Relaxed structures from a DFT study of these cases:
- an O vacancy near the interface of amorphous SiO2 on amorphous InGaZnO4
- an O vacancy with added 2 H near the interface of amorphous SiO2 on amorphous InGaZnO4

They can include metastable forms and reference structures, such as a clean host or a free molecule. Learned potentials proposed many of the starting structures, and made any amorphous part.

A periodic cell (Ga20H2In20O149Si35Zn20, charge +2), relaxed in r2SCAN:
246
Lattice="11 0 0 0 11 0 0 0 26.3236" pbc="T T T"
Si 9.324 10.072 0.143
O 4.756 10.26 0.103
O 7.634 9.953 0.256
O 6.74 1.876 0.373
O 9.79 0.536 0.491
O 1.579 7.458 0.521
Zn 8.858 2.135 0.563
O 4.671 3.718 0.556
Zn 0.468 5.781 0.591
Ga 6.282 0.153 0.743
O 2.172 2.494 0.749
O 2.098 10.401 0.825
In 5.423 5.766 0.897
O 9.559 6.006 1.006
O 6.644 7.446 1.157
O 10.032 9.019 1.188
In 8.631 7.566 1.876
Ga 0.937 8.724 1.884
Zn 3.026 3.868 1.971
In 1.878 0.99 2.198
O 9.097 3.216 2.157
O 1.089 4.727 2.211
O 6.039 10.829 2.519
O 4.317 5.404 2.673
Zn 4.6 9.407 2.673
O 2.727 8.464 2.839
Ga 10.723 3.603 2.865
O 0.006 7.471 3.094
O 6.039 2.858 3.212
O 0.73 10.251 3.155
O 0.503 2.034 3.41
Zn 7.885 2.461 3.394
O 3.49 10.951 3.355
O 3.172 2.566 3.474
O 8.181 8.578 3.646
Zn 3.69 7 3.729
Ga 5.569 4.531 3.787
Zn 7.416 10.315 3.845
O 7.032 5.647 3.875
Zn 0.838 5.901 3.888
In 5.017 1.237 4.016
O 8.555 0.859 4.246
Ga 2.24 9.835 4.158
O 5.147 8.258 4.252
O 10.387 4.511 4.517
In 10.629 0.61 4.685
Zn 6.859 7.444 4.797
In 9.976 8.159 4.769
O 2.441 6.145 4.961
Ga 2.515 2.199 5.164
In 8.438 4.962 5.309
O 6.2 10.953 5.304
O 1.715 0.56 5.457
O 4.807 4.631 5.476
O 7.3 3.223 5.684
O 2.661 9.021 5.716
O 8.585 6.968 5.822
O 10.505 9.835 5.762
O 4.218 1.888 5.937
Zn 5.055 9.382 5.939
O 0.22 6.98 6.114
O 1.832 3.556 6.31
Zn 10.813 3.625 6.346
Ga 3.159 4.956 6.27
In 7.86 1.228 6.367
O 10.038 1.839 6.373
Ga 1.936 7.515 6.494
Ga 5.679 3.562 6.755
O 6.215 8.008 6.913
O 9.4 4.801 7.304
In 2.006 10.468 7.291
O 3.217 6.442 7.418
Ga 10.055 6.608 7.523
Zn 9.991 9.828 7.613
O 4.256 10.172 7.57
O 8.112 10.527 7.603
Ga 4.504 1.001 7.657
O 6.115 1.919 7.663
O 3.938 3.908 7.879
O 6.447 4.939 7.883
Zn 5.239 6.656 7.941
Ga 7.527 8.791 7.931
O 1.58 8.56 8.146
O 2.73 1.268 8.285
O 9.236 8.091 8.283
Zn 10.287 1.627 8.382
Ga 2.325 3.056 8.397
O 0.285 10.961 8.467
O 8.441 2.3 8.584
Ga 7.993 4.13 8.624
O 0.503 3.199 8.789
O 0.473 6.085 8.76
In 2.328 6.999 9.424
Ga 6.795 1.611 9.48
O 4.426 7.651 9.502
O 5.046 0.748 9.659
Zn 4.8 4.114 9.732
Ga 10.867 4.663 9.732
O 6.896 8.979 9.705
In 4.774 9.664 9.747
O 9.027 4.962 9.946
Zn 0.809 9.61 9.952
O 3.062 3.092 10.24
O 6.572 3.396 10.174
H 6.782 7.447 10.319
O 2.713 10.097 10.491
O 3.64 5.579 10.581
In 2.983 1.113 10.707
O 6.575 6.563 10.755
O 10.27 10.43 10.893
O 7.513 0.806 10.996
In 8.303 9.84 10.977
O 1.396 8.016 11.104
O 0.679 4.944 11.386
Ga 8.18 5.802 11.37
Ga 4.791 6.877 11.353
O 9.693 2.553 11.572
Zn 2.544 4.322 11.636
O 9.148 7.261 11.802
Ga 10.544 0.946 11.933
O 4.783 8.727 11.944
O 1.307 1.553 12.088
In 7.631 2.67 12.063
In 0.218 6.923 12.442
O 3.818 0.432 12.511
H 7.784 4.69 12.453
In 2.746 9.208 12.619
Zn 10.789 3.748 12.67
O 5.649 2.551 12.888
O 7.609 9.492 12.901
O 4.598 6.242 13.105
Si 4.895 1.18 13.443
O 9.926 0.039 13.504
O 2.875 4.422 13.548
O 2.12 7.126 13.526
Ga 5.754 9.161 13.543
O 10.302 5.408 13.646
Zn 8.558 7.927 13.614
O 10.477 8.403 13.809
O 5.973 0.074 13.894
Si 3.215 6.021 13.917
O 1.384 10.288 13.886
Zn 7.93 0.159 13.988
O 8.257 2.082 14.093
In 1.825 1.478 14.178
O 10.931 2.597 14.206
Si 10.839 9.896 14.26
O 6.602 7.706 14.366
In 4.856 3.831 14.494
O 4.053 9.215 14.511
O 3.971 1.892 14.602
Si 9.531 2.517 15.04
O 6.415 5.003 14.954
Si 9.771 5.415 15.174
O 8.559 6.515 15.253
Si 6.888 6.464 15.38
O 3.577 5.83 15.526
O 9.172 3.99 15.597
O 10.394 10.031 15.819
O 10.982 5.795 16.149
Si 4.043 9.571 16.112
O 1.682 1.752 16.163
O 9.716 1.538 16.302
O 5.384 10.418 16.392
O 7.89 10.78 16.435
O 2.763 10.404 16.613
Si 9.497 0.006 16.744
O 4.381 3.748 16.791
O 6.509 6.9 16.888
Si 3.538 5.169 17.028
O 4.21 8.251 17.011
Si 6.498 0.166 17.241
O 6.182 1.771 17.207
Si 2.347 0.843 17.284
O 2.038 4.893 17.519
Si 0.531 5.518 17.631
Si 4.884 2.537 17.836
Si 5.27 7.346 17.828
O 3.679 1.496 17.976
O 4.381 6.007 18.114
O 0.593 6.979 18.311
O 9.841 10.731 18.28
O 1.307 0.63 18.498
O 10.576 4.527 18.474
O 6.543 10.643 18.767
O 5.892 8.092 19.13
Si 10.858 0.624 19.195
O 5.308 3.219 19.231
O 10.1 2.049 19.281
O 2.63 8.068 19.593
Si 10.358 3.56 19.759
Si 1.183 7.359 19.753
Si 5.941 9.579 19.838
O 4.396 9.906 20.21
O 3.147 3.998 20.429
O 0.208 8.38 20.532
Si 4.737 3.871 20.601
O 1.369 6.002 20.592
O 0.065 -0.001 20.658
O 0.69 3.486 20.654
O 9.146 4.109 20.704
O 5.294 5.376 20.831
Si 3.367 8.827 20.826
Si 1.797 4.541 21.104
O 6.748 9.68 21.223
Si 0.624 9.688 21.409
O 2.232 9.639 21.643
O 4.102 7.675 21.721
O 5.078 2.961 21.887
Si 5.034 6.396 22.064
Si 8.87 3.944 22.293
O 6.498 6.925 22.448
O 7.61 2.983 22.544
O 1.929 4.649 22.701
Si 6.827 10.319 22.736
O 6.139 0.785 22.801
Si 6.161 2.384 22.941
O 8.931 7.988 22.864
O 10.947 9.658 22.856
O 10.222 3.418 23.002
O 8.422 10.558 23
O 8.556 5.371 23.059
Si 7.872 6.849 23.249
O 4.372 5.527 23.291
Si 9.476 9.418 23.433
O 6.183 9.361 23.848
Si 2.933 5.029 23.893
O 5.768 2.836 24.46
Si 10.61 3.415 24.579
O 2.378 6.327 24.706
O 0.767 2.318 24.837
O 2.992 3.678 24.807
O 7.598 6.903 24.857
O 9.64 9.408 25.029
O 2.85 9.065 25.081
O 3.021 0.902 25.163
O 10.938 4.899 25.195
O 9.161 3.142 25.304
Si 2.272 2.349 25.448
In 8.735 5.238 25.631
In 6.212 8.438 25.644
Si 2.771 7.547 25.699
Si 3.16 10.445 25.915
Si 5.956 3.182 26.035
O 4.328 7.25 26.168
O 6.886 4.521 26.254

A periodic cell (Ga20H2In20O149Si35Zn20, charge +2), relaxed in r2SCAN:
246
Lattice="11 0 0 0 11 0 0 0 26.3236" pbc="T T T"
O 4.753 10.267 0.107
Si 9.32 10.076 0.152
O 7.63 9.956 0.255
O 6.73 1.883 0.352
O 9.779 0.541 0.508
O 4.666 3.734 0.541
O 1.575 7.468 0.519
Zn 8.848 2.143 0.563
Zn 0.465 5.789 0.584
Ga 6.282 0.163 0.734
O 2.179 2.505 0.74
O 2.101 10.411 0.816
In 5.415 5.776 0.883
O 9.556 6.006 1.011
O 6.64 7.452 1.16
O 10.02 9.023 1.206
In 8.622 7.563 1.885
Ga 0.939 8.727 1.889
Zn 3.034 3.872 1.961
In 1.897 1 2.188
O 9.082 3.208 2.167
O 1.085 4.726 2.204
O 6.05 10.833 2.513
O 4.32 5.418 2.668
Zn 4.597 9.41 2.657
O 2.715 8.47 2.844
Ga 10.71 3.608 2.858
O 0.01 7.464 3.102
O 0.748 10.27 3.134
O 6.035 2.876 3.174
O 0.513 2.047 3.399
Zn 7.879 2.465 3.428
O 3.502 10.953 3.352
O 3.18 2.567 3.469
Zn 3.683 7.009 3.732
O 8.179 8.54 3.688
Ga 5.571 4.541 3.779
Zn 7.414 10.29 3.837
O 7.033 5.662 3.932
Zn 0.846 5.884 3.871
In 5.032 1.247 3.994
O 8.567 0.829 4.231
O 5.147 8.266 4.231
Ga 2.243 9.849 4.169
O 10.375 4.497 4.522
In 10.643 0.595 4.623
Zn 6.844 7.443 4.848
In 9.979 8.115 4.784
O 2.426 6.154 4.968
Ga 2.547 2.196 5.168
O 6.201 10.955 5.292
In 8.415 4.941 5.353
O 1.745 0.557 5.452
O 4.792 4.625 5.458
O 7.293 3.167 5.613
O 2.7 9.014 5.715
O 10.651 9.791 5.687
O 4.259 1.906 5.938
O 8.632 6.957 5.918
Zn 5.04 9.383 5.92
O 0.213 6.99 6.173
In 7.842 1.198 6.349
O 1.831 3.54 6.31
Zn 10.804 3.532 6.312
Ga 3.151 4.957 6.266
O 10.034 1.722 6.407
Ga 1.935 7.527 6.513
Ga 5.671 3.527 6.72
O 6.194 7.988 6.873
O 9.414 4.675 7.276
In 2.088 10.465 7.297
O 3.212 6.436 7.427
Zn 10.049 10.17 7.429
O 8.19 10.317 7.376
Ga 10.013 6.482 7.501
O 4.303 10.177 7.581
Ga 4.547 1.005 7.677
O 6.165 1.894 7.658
O 6.513 4.945 7.751
O 3.955 3.916 7.864
Zn 5.25 6.608 7.906
Ga 7.479 8.728 7.961
O 1.615 8.569 8.154
O 2.773 1.282 8.275
Ga 2.342 3.06 8.397
O 0.363 0.001 8.45
Zn 10.313 1.675 8.487
O 8.449 2.239 8.625
O 8.809 7.515 8.591
Ga 7.941 4.072 8.674
O 0.528 3.211 8.813
O 0.428 6.104 8.793
In 2.347 7.01 9.434
O 4.542 7.631 9.493
Ga 6.782 1.633 9.569
O 5.065 0.769 9.675
Zn 4.763 4.144 9.736
O 6.953 9.188 9.696
Ga 10.86 4.653 9.771
In 4.823 9.666 9.79
O 9.01 5 9.929
Zn 0.834 9.666 9.966
O 6.54 3.448 10.051
O 3.062 3.115 10.238
Ga 8.407 6.74 10.262
O 2.755 10.121 10.461
O 3.633 5.615 10.578
In 3.026 1.135 10.731
O 10.294 10.597 10.793
O 6.659 6.297 10.925
O 7.524 0.95 11.127
O 1.414 8.071 11.077
In 8.345 9.978 11.054
Ga 4.87 6.897 11.325
O 0.687 5.016 11.396
O 9.776 2.648 11.498
H 6.892 5.559 11.549
Zn 2.534 4.345 11.642
O 9.225 7.635 11.583
Ga 10.593 1.053 11.916
O 4.816 8.736 11.938
O 1.375 1.582 12.104
In 7.684 2.901 12.112
In 0.23 6.997 12.414
O 3.863 0.39 12.501
H 7.668 4.62 12.493
In 2.778 9.246 12.63
Zn 10.716 3.868 12.687
O 5.612 2.561 12.866
O 7.604 9.552 12.932
O 4.607 6.23 13.071
O 9.936 0.074 13.424
Si 4.89 1.195 13.447
O 2.86 4.455 13.549
O 2.143 7.171 13.49
Zn 8.526 7.913 13.515
O 10.247 5.537 13.614
Ga 5.765 9.204 13.556
O 10.441 8.432 13.784
Zn 7.918 0.241 13.947
Si 3.224 6.053 13.895
O 1.377 10.307 13.872
O 5.963 0.107 13.952
O 8.278 2.115 14.108
In 1.809 1.525 14.202
O 10.928 2.656 14.183
Si 10.819 9.933 14.216
O 6.6 7.686 14.271
In 4.869 3.856 14.445
O 4.064 9.229 14.52
O 3.939 1.907 14.586
Si 9.54 2.568 15.045
O 6.377 5.035 15.042
Si 9.755 5.493 15.162
O 8.539 6.575 15.269
Si 6.87 6.511 15.37
O 3.569 5.89 15.507
O 9.186 4.052 15.574
O 10.363 10.089 15.769
O 10.982 5.849 16.129
Si 4.026 9.606 16.119
O 1.655 1.816 16.184
O 9.731 1.591 16.309
O 5.384 10.411 16.431
O 7.885 10.833 16.456
O 2.753 10.474 16.576
Si 9.492 0.055 16.729
O 4.361 3.778 16.762
O 6.479 7.048 16.842
Si 3.542 5.21 16.997
O 4.129 8.294 17.04
O 6.164 1.802 17.192
Si 6.492 0.2 17.253
Si 2.338 0.896 17.284
O 2.042 4.947 17.5
Si 0.532 5.559 17.612
Si 4.873 2.582 17.816
Si 5.239 7.409 17.814
O 3.671 1.54 17.977
O 4.404 6.033 18.084
O 0.585 7.014 18.309
O 9.862 10.756 18.257
O 1.318 0.658 18.511
O 10.583 4.556 18.455
O 6.533 10.699 18.79
O 5.863 8.142 19.125
Si 10.86 0.651 19.187
O 5.305 3.269 19.207
O 10.1 2.077 19.27
O 2.623 8.097 19.603
Si 10.362 3.589 19.74
Si 1.174 7.389 19.752
Si 5.927 9.621 19.844
O 4.385 9.946 20.231
O 3.148 4.037 20.421
O 0.197 8.407 20.533
O 0.692 3.511 20.639
Si 4.739 3.909 20.582
O 1.358 6.031 20.593
O 0.051 0.026 20.653
O 9.154 4.138 20.694
O 5.292 5.414 20.824
Si 3.358 8.859 20.835
Si 1.793 4.57 21.094
O 6.741 9.699 21.23
Si 0.612 9.717 21.407
O 4.094 7.706 21.731
O 2.218 9.667 21.651
O 5.085 2.991 21.864
Si 5.028 6.425 22.063
Si 8.874 3.964 22.28
O 7.614 3.002 22.529
O 6.492 6.949 22.457
O 1.923 4.669 22.693
Si 6.814 10.341 22.741
O 6.131 0.81 22.794
Si 6.161 2.41 22.922
O 8.928 8.007 22.871
O 10.933 9.69 22.855
O 10.22 3.434 22.997
O 8.406 10.575 23.025
O 8.555 5.387 23.055
Si 7.87 6.864 23.248
O 4.367 5.548 23.286
Si 9.47 9.437 23.442
Si 2.929 5.043 23.884
O 6.161 9.39 23.856
O 5.768 2.866 24.442
Si 10.607 3.424 24.574
O 2.374 6.333 24.709
O 0.765 2.328 24.834
O 2.99 3.688 24.792
O 7.597 6.915 24.859
O 9.648 9.418 25.038
O 2.848 9.074 25.074
O 3.024 0.911 25.153
O 10.933 4.909 25.192
O 9.161 3.148 25.304
Si 2.274 2.359 25.437
In 8.733 5.247 25.625
In 6.211 8.447 25.64
Si 2.767 7.558 25.695
Si 3.161 10.454 25.905
Si 5.953 3.196 26.019
O 4.324 7.266 26.167
O 6.886 4.531 26.253

A periodic cell (Ga20H2In20O149Si35Zn20, charge +2), relaxed in r2SCAN:
246
Lattice="11 0 0 0 11 0 0 0 26.3236" pbc="T T T"
O 4.751 10.267 0.106
Si 9.318 10.079 0.156
O 7.628 9.959 0.26
O 6.727 1.883 0.353
O 9.778 0.542 0.517
O 4.664 3.735 0.54
O 1.57 7.469 0.52
Zn 8.841 2.143 0.571
Zn 0.462 5.787 0.581
Ga 6.278 0.163 0.736
O 2.172 2.505 0.736
O 2.1 10.414 0.815
In 5.413 5.779 0.876
O 9.553 6.003 1.012
O 6.639 7.452 1.159
O 10.016 9.022 1.207
In 8.621 7.561 1.886
Ga 0.929 8.728 1.889
Zn 3.029 3.874 1.952
In 1.89 1.002 2.185
O 9.074 3.2 2.179
O 1.076 4.724 2.202
O 6.041 10.83 2.514
O 4.313 5.423 2.659
Zn 4.584 9.411 2.654
O 2.703 8.472 2.844
Ga 10.702 3.609 2.862
O 10.996 7.467 3.106
O 0.739 10.275 3.128
O 6.029 2.876 3.168
O 0.515 2.054 3.414
O 3.494 10.951 3.354
Zn 7.873 2.473 3.454
O 3.175 2.564 3.451
Zn 3.672 7.01 3.727
O 8.169 8.537 3.688
Ga 5.563 4.543 3.764
Zn 7.405 10.287 3.838
O 7.025 5.665 3.929
Zn 0.834 5.885 3.864
In 5.026 1.246 3.987
O 8.558 0.821 4.237
O 5.134 8.268 4.233
Ga 2.231 9.851 4.17
O 10.358 4.506 4.521
In 10.631 0.59 4.619
Zn 6.828 7.443 4.844
In 9.964 8.107 4.792
O 2.412 6.157 4.958
Ga 2.526 2.195 5.145
O 6.195 10.954 5.297
O 1.735 0.552 5.443
O 4.777 4.625 5.439
In 8.399 4.956 5.36
O 7.294 3.163 5.601
O 2.684 9.008 5.714
O 10.655 9.783 5.684
O 4.242 1.91 5.917
O 8.603 6.978 5.939
Zn 5.035 9.383 5.922
Ga 3.137 4.955 6.249
O 0.195 6.973 6.18
O 1.819 3.538 6.292
Zn 10.79 3.53 6.301
In 7.836 1.189 6.36
O 10.028 1.718 6.401
Ga 1.917 7.522 6.508
Ga 5.663 3.533 6.698
O 6.171 7.979 6.888
O 9.401 4.677 7.269
In 2.061 10.463 7.289
O 3.181 6.421 7.423
Zn 10.049 10.14 7.428
O 8.191 10.288 7.381
Ga 10.015 6.477 7.527
Ga 4.522 1.02 7.65
O 6.143 1.902 7.643
O 4.278 10.191 7.564
O 6.508 4.951 7.715
O 3.947 3.912 7.846
Zn 5.209 6.617 7.923
Ga 7.502 8.681 7.942
O 1.571 8.567 8.145
O 2.754 1.282 8.255
Ga 2.332 3.057 8.372
Zn 10.294 1.663 8.478
O 0.345 10.997 8.453
O 8.424 2.221 8.595
Ga 7.931 4.063 8.632
O 8.836 7.504 8.638
O 0.52 3.191 8.786
O 0.419 6.077 8.818
In 2.314 7.011 9.436
O 4.423 7.677 9.469
Ga 6.746 1.665 9.562
O 5.038 0.791 9.662
Zn 4.752 4.142 9.715
O 6.896 9.215 9.661
In 4.737 9.697 9.748
Ga 10.882 4.603 9.79
O 9.025 4.915 9.92
O 6.532 3.482 10.024
Zn 0.809 9.657 9.969
O 3.043 3.127 10.218
Ga 8.505 6.625 10.321
H 6.624 7.752 10.261
O 2.711 10.151 10.46
O 3.665 5.607 10.578
O 6.647 6.804 10.608
In 3.011 1.157 10.737
O 10.27 10.597 10.791
In 8.302 10.053 11.004
O 7.499 1.002 11.121
O 1.419 8.072 11.091
Ga 4.846 6.892 11.338
O 0.714 4.992 11.402
O 9.802 2.635 11.482
O 9.3 7.528 11.631
Zn 2.561 4.341 11.653
Ga 10.601 1.044 11.929
O 4.797 8.742 11.925
O 1.381 1.577 12.122
In 7.698 2.97 12.107
In 0.264 6.976 12.447
O 3.881 0.392 12.482
H 7.766 4.665 12.472
In 2.776 9.254 12.63
Zn 10.726 3.846 12.694
O 5.627 2.562 12.867
O 7.605 9.535 12.864
O 4.644 6.247 13.079
O 9.938 0.057 13.426
Si 4.908 1.19 13.435
O 2.175 7.166 13.492
Zn 8.542 7.907 13.483
Ga 5.769 9.196 13.537
O 2.907 4.456 13.553
O 10.309 5.505 13.643
O 10.456 8.423 13.802
O 5.982 0.094 13.929
Zn 7.93 0.24 13.897
Si 3.26 6.054 13.903
O 1.381 10.307 13.88
O 8.287 2.11 14.101
In 1.82 1.516 14.221
O 10.933 2.63 14.189
Si 10.825 9.924 14.229
O 6.629 7.708 14.276
In 4.897 3.836 14.459
O 4.072 9.234 14.517
O 3.957 1.888 14.584
Si 9.541 2.555 15.049
O 6.381 5.046 15.05
Si 9.773 5.478 15.172
O 8.557 6.562 15.252
Si 6.891 6.519 15.366
O 3.589 5.898 15.514
O 9.198 4.04 15.582
O 10.374 10.089 15.78
O 10.988 5.847 16.149
Si 4.039 9.612 16.116
O 1.674 1.825 16.2
O 9.732 1.585 16.318
O 5.391 10.429 16.421
O 7.893 10.822 16.474
O 2.763 10.475 16.577
Si 9.497 0.049 16.74
O 4.369 3.776 16.765
O 6.506 7.06 16.84
Si 3.561 5.215 17.003
O 4.152 8.301 17.039
O 6.178 1.809 17.194
Si 6.499 0.204 17.256
Si 2.353 0.894 17.294
O 2.06 4.961 17.51
Si 0.546 5.561 17.626
Si 4.885 2.582 17.821
Si 5.264 7.415 17.811
O 3.688 1.535 17.986
O 4.431 6.037 18.082
O 0.588 7.017 18.322
O 9.875 10.751 18.266
O 1.332 0.654 18.52
O 10.603 4.552 18.467
O 6.527 10.707 18.794
O 5.88 8.145 19.126
Si 10.872 0.648 19.193
O 5.314 3.273 19.212
O 10.111 2.073 19.275
O 2.628 8.093 19.613
Si 10.372 3.584 19.748
Si 1.178 7.389 19.764
Si 5.933 9.623 19.847
O 4.39 9.941 20.237
O 3.152 4.04 20.418
O 0.203 8.408 20.548
Si 4.742 3.91 20.585
O 1.356 6.028 20.601
O 0.063 0.028 20.662
O 0.698 3.505 20.653
O 9.16 4.136 20.695
O 5.297 5.412 20.834
Si 3.364 8.856 20.844
Si 1.798 4.568 21.098
O 6.748 9.703 21.232
Si 0.62 9.719 21.418
O 4.099 7.704 21.74
O 2.227 9.666 21.662
O 5.08 2.988 21.867
Si 5.034 6.424 22.071
Si 8.874 3.966 22.281
O 7.61 3.008 22.528
O 6.498 6.952 22.46
O 1.933 4.668 22.696
Si 6.821 10.344 22.743
O 6.136 0.812 22.799
Si 6.16 2.411 22.923
O 8.934 8.011 22.875
O 10.941 9.694 22.866
O 10.216 3.43 23.001
O 8.413 10.579 23.025
O 8.56 5.39 23.055
O 4.375 5.549 23.297
Si 7.876 6.868 23.25
Si 9.474 9.442 23.445
Si 2.935 5.043 23.889
O 6.168 9.392 23.857
O 5.768 2.868 24.443
Si 10.604 3.42 24.576
O 2.374 6.332 24.714
O 0.764 2.325 24.83
O 2.991 3.687 24.796
O 7.601 6.917 24.861
O 9.647 9.423 25.043
O 2.843 9.075 25.074
O 3.024 0.912 25.151
O 10.932 4.907 25.192
O 9.161 3.146 25.311
Si 2.272 2.358 25.434
In 8.733 5.246 25.625
In 6.213 8.45 25.641
Si 2.764 7.56 25.697
Si 3.159 10.456 25.904
Si 5.951 3.196 26.02
O 4.322 7.271 26.169
O 6.885 4.531 26.253

A periodic cell (Ga20H2In20O149Si35Zn20, charge +4), relaxed in r2SCAN:
246
Lattice="11 0 0 0 11 0 0 0 26.3236" pbc="T T T"
Si 9.332 10.058 0.142
O 4.734 10.246 0.152
O 7.641 9.945 0.258
O 6.747 1.873 0.373
O 9.811 0.515 0.513
Zn 8.884 2.11 0.46
Zn 0.473 5.791 0.546
O 1.59 7.453 0.508
O 4.677 3.714 0.56
Ga 6.286 0.146 0.725
O 2.174 2.483 0.734
O 2.071 10.369 0.809
In 5.425 5.766 0.893
O 9.567 6 1.003
O 6.629 7.458 1.169
O 10.032 9.008 1.198
Ga 0.951 8.732 1.844
Zn 3.057 3.852 1.939
In 8.616 7.561 1.852
O 9.147 3.202 2.063
In 1.877 0.977 2.163
O 1.121 4.725 2.173
O 6.051 10.853 2.516
Zn 4.597 9.422 2.612
O 4.335 5.409 2.686
Ga 10.752 3.602 2.801
O 2.74 8.467 2.826
O 0.051 7.468 3.085
O 0.741 10.258 3.143
Zn 7.909 2.402 3.213
O 6.088 2.875 3.264
O 3.486 10.967 3.338
O 0.539 2.052 3.403
O 3.218 2.597 3.49
Zn 3.713 7.015 3.721
O 8.188 8.545 3.667
Ga 5.569 4.542 3.809
Zn 0.906 5.895 3.809
Zn 7.417 10.29 3.814
O 7.029 5.673 3.901
In 5.021 1.248 3.994
Ga 2.255 9.824 4.136
O 8.559 0.86 4.193
O 5.155 8.296 4.232
O 10.402 4.487 4.476
In 10.636 0.597 4.605
In 10 8.126 4.738
Zn 6.852 7.454 4.816
O 2.445 6.163 4.97
Ga 2.539 2.195 5.158
In 8.457 4.941 5.239
O 6.216 10.967 5.294
O 1.708 0.578 5.465
O 4.819 4.657 5.511
O 2.687 9.037 5.713
O 10.554 9.818 5.696
O 7.309 3.259 5.791
O 8.652 6.942 5.881
Zn 5.041 9.39 5.92
O 4.24 1.891 5.954
Zn 10.811 3.522 6.233
O 0.231 7.03 6.152
In 7.799 1.216 6.288
O 1.827 3.541 6.33
Ga 3.149 4.964 6.266
O 9.993 1.739 6.405
Ga 1.953 7.537 6.504
Ga 5.673 3.569 6.788
O 6.194 7.982 6.881
O 9.45 4.711 7.236
In 2.043 10.48 7.28
O 3.209 6.439 7.44
Ga 10.016 6.537 7.449
Zn 9.981 10.202 7.433
O 8.119 10.398 7.487
O 4.295 10.175 7.589
Ga 4.51 1.007 7.674
O 6.135 1.908 7.699
O 3.934 3.903 7.892
Zn 5.23 6.643 7.934
O 6.447 4.909 7.982
Ga 7.461 8.748 7.965
O 1.617 8.593 8.163
O 2.732 1.272 8.297
Zn 10.286 1.697 8.448
Ga 2.301 3.056 8.379
O 0.312 0.005 8.47
Ga 8.086 4.132 8.505
O 8.815 7.534 8.565
O 8.435 2.319 8.692
O 0.424 6.146 8.779
O 0.496 3.218 8.853
In 2.343 7.027 9.431
Ga 6.75 1.669 9.524
O 4.497 7.637 9.527
O 5.019 0.776 9.684
Zn 4.725 4.101 9.747
Ga 10.85 4.708 9.739
O 6.928 9.054 9.739
In 4.814 9.67 9.775
O 8.99 5.01 9.929
Zn 0.818 9.665 9.949
O 3.007 3.114 10.248
Ga 8.354 6.754 10.219
O 6.475 3.407 10.361
O 2.736 10.111 10.514
O 3.609 5.609 10.614
In 2.989 1.134 10.717
H 6.646 5.217 10.81
O 6.636 6.2 10.87
O 10.281 10.553 10.866
O 7.46 0.799 11.012
O 1.387 8.065 11.089
In 8.335 9.884 11.055
Ga 4.867 6.858 11.339
O 0.62 5.024 11.412
O 9.626 2.626 11.624
Zn 2.473 4.343 11.63
O 9.157 7.656 11.561
Ga 10.537 1.029 11.94
O 4.811 8.685 11.97
O 1.295 1.625 12.121
In 7.576 2.586 12.09
In 0.197 7.008 12.405
O 3.86 0.445 12.501
In 2.757 9.248 12.61
Zn 10.677 3.878 12.681
O 5.629 2.618 13.016
O 7.579 9.574 12.984
O 4.62 6.13 13.115
O 9.897 0.112 13.503
Si 4.853 1.215 13.5
O 2.134 7.174 13.51
Zn 8.518 7.939 13.482
O 2.754 4.461 13.554
O 10.097 5.577 13.59
Ga 5.744 9.223 13.553
O 10.413 8.444 13.786
Si 3.193 6.04 13.892
O 1.352 10.312 13.852
O 5.94 0.136 13.979
Zn 7.902 0.186 14.144
O 8.196 2.142 14.129
In 1.737 1.532 14.206
O 10.874 2.758 14.239
Si 10.806 9.943 14.234
O 6.597 7.658 14.278
In 4.71 3.881 14.49
O 4.057 9.226 14.514
O 3.866 1.919 14.607
O 6.538 5.01 15.042
Si 9.48 2.594 15.05
Si 9.747 5.513 15.173
H 7.302 4.427 15.289
Si 6.936 6.617 15.444
O 8.575 6.631 15.416
O 9.014 4.098 15.534
O 3.649 5.798 15.494
O 10.384 10.103 15.796
O 0.027 5.729 16.088
Si 4.008 9.588 16.119
O 1.59 1.787 16.186
O 9.665 1.618 16.309
O 5.396 10.345 16.439
O 7.884 10.816 16.405
O 2.751 10.475 16.564
Si 9.493 0.066 16.74
O 4.436 3.774 16.762
O 6.409 6.995 16.884
Si 3.55 5.17 17.028
O 4.085 8.254 17.015
O 6.159 1.761 17.178
Si 6.491 0.16 17.254
Si 2.306 0.882 17.284
O 2.05 4.86 17.468
Si 0.551 5.501 17.606
Si 4.884 2.544 17.836
O 3.644 1.548 17.948
Si 5.168 7.408 17.862
O 4.358 6.019 18.122
O 0.637 6.971 18.254
O 9.825 10.766 18.265
O 10.57 4.527 18.431
O 1.297 0.628 18.51
O 6.56 10.671 18.784
O 5.837 8.144 19.13
Si 10.843 0.639 19.207
O 5.317 3.237 19.214
O 10.09 2.067 19.269
O 2.647 8.091 19.57
Si 10.355 3.578 19.742
Si 1.202 7.37 19.714
Si 5.926 9.623 19.865
O 4.382 9.954 20.223
O 3.157 4 20.407
O 1.39 6.008 20.546
O 0.21 8.386 20.477
O 0.699 3.502 20.612
Si 4.746 3.886 20.596
O 0.031 -0.001 20.659
O 9.149 4.142 20.678
O 5.292 5.397 20.813
Si 3.361 8.851 20.823
Si 1.806 4.55 21.079
O 6.741 9.695 21.24
Si 0.605 9.68 21.39
O 2.211 9.646 21.629
O 4.101 7.695 21.707
O 5.092 2.976 21.877
Si 5.027 6.411 22.054
Si 8.875 3.957 22.269
O 7.626 2.981 22.513
O 6.487 6.94 22.45
O 1.928 4.655 22.677
O 6.139 0.801 22.811
O 10.935 9.632 22.837
Si 6.822 10.334 22.757
Si 6.176 2.399 22.932
O 8.917 7.987 22.866
O 10.242 3.438 22.957
O 8.416 10.558 23.028
O 8.546 5.37 23.052
Si 7.862 6.845 23.246
O 4.366 5.532 23.272
Si 9.472 9.41 23.436
Si 2.933 5.02 23.874
O 6.158 9.385 23.866
O 5.795 2.863 24.454
Si 10.616 3.421 24.535
O 2.376 6.307 24.703
O 0.763 2.318 24.82
O 2.997 3.664 24.785
O 7.59 6.893 24.858
O 9.656 9.396 25.032
O 2.862 9.05 25.065
O 3.016 0.884 25.163
O 9.152 3.143 25.234
O 10.932 4.897 25.176
Si 2.27 2.339 25.426
In 8.738 5.232 25.619
In 6.21 8.423 25.633
Si 2.779 7.533 25.681
Si 3.151 10.426 25.906
Si 5.967 3.186 26.033
O 4.335 7.238 26.156
O 6.9 4.517 26.285
